Relaxed surfaces of N3Mn4 (Cmmm)

Miller indices refer to the conventional cell with roughly a = 6.0 Å, b = 8.2 Å, c = 3.0 Å. A slab's termination, or an adsorbate's site, needn't be the most stable one. Unless it was free, the lattice is the bulk crystal's, which may come from another functional.

A (201) slab with N added as an adsorbate (16 Mn and 13 N atoms, net moment 0.8 μB), relaxed in RPBE with the first 14 atoms held:
29
Lattice="5.7864 0 0 0.277 5.7798 0 0 0 20.6645" pbc="T T F"
Mn 4.384 1.452 5.943
N 3.019 2.878 5.904
Mn 1.66 4.31 5.943
Mn 1.585 1.511 6.026
N 5.901 2.897 5.951
Mn 4.451 4.243 5.981
N 3.176 5.756 5.951
Mn 5.898 2.904 8.024
Mn 3.183 5.753 8.024
Mn 0.027 0.026 8.101
N 1.506 1.436 8.058
N 4.395 1.45 8.083
Mn 2.993 2.853 8.054
N 1.658 4.321 8.083
Mn 1.496 1.426 10.1
Mn 4.408 1.443 10.136
N 5.903 2.901 10.068
Mn 1.653 4.334 10.136
Mn 4.577 4.363 10.148
N 3.18 5.757 10.068
N 6.06 5.777 10.118
Mn 0.013 0.012 12.24
N 1.534 1.463 12.221
N 4.397 1.456 12.203
Mn 5.916 2.896 12.234
N 1.665 4.323 12.203
Mn 3.175 5.771 12.234
Mn 3.025 2.883 12.267
N 4.534 4.322 12.276

A (201) slab (16 Mn and 12 N atoms, net moment 2.2 μB), relaxed in RPBE with the first 14 atoms held:
28
Lattice="5.7864 0 0 0.277 5.7798 0 0 0 20.6645" pbc="T T F"
Mn 4.384 1.452 5.943
N 3.019 2.878 5.904
Mn 1.66 4.31 5.943
Mn 1.585 1.511 6.026
N 5.901 2.897 5.951
Mn 4.451 4.243 5.981
N 3.176 5.756 5.951
Mn 5.898 2.904 8.024
Mn 3.183 5.753 8.024
Mn 0.027 0.026 8.101
N 1.506 1.436 8.058
N 4.395 1.45 8.083
Mn 2.993 2.853 8.054
N 1.658 4.321 8.083
N 0.004 0.004 10.107
Mn 1.484 1.415 10.063
Mn 4.389 1.467 10.14
N 5.914 2.899 10.08
Mn 1.675 4.314 10.14
Mn 4.582 4.368 10.108
N 3.178 5.769 10.08
Mn 5.99 5.71 12.135
N 4.398 1.465 12.211
Mn 5.915 2.911 12.22
Mn 3.125 2.979 12.178
N 1.674 4.323 12.211
Mn 3.191 5.768 12.22
N 4.557 4.344 12.263
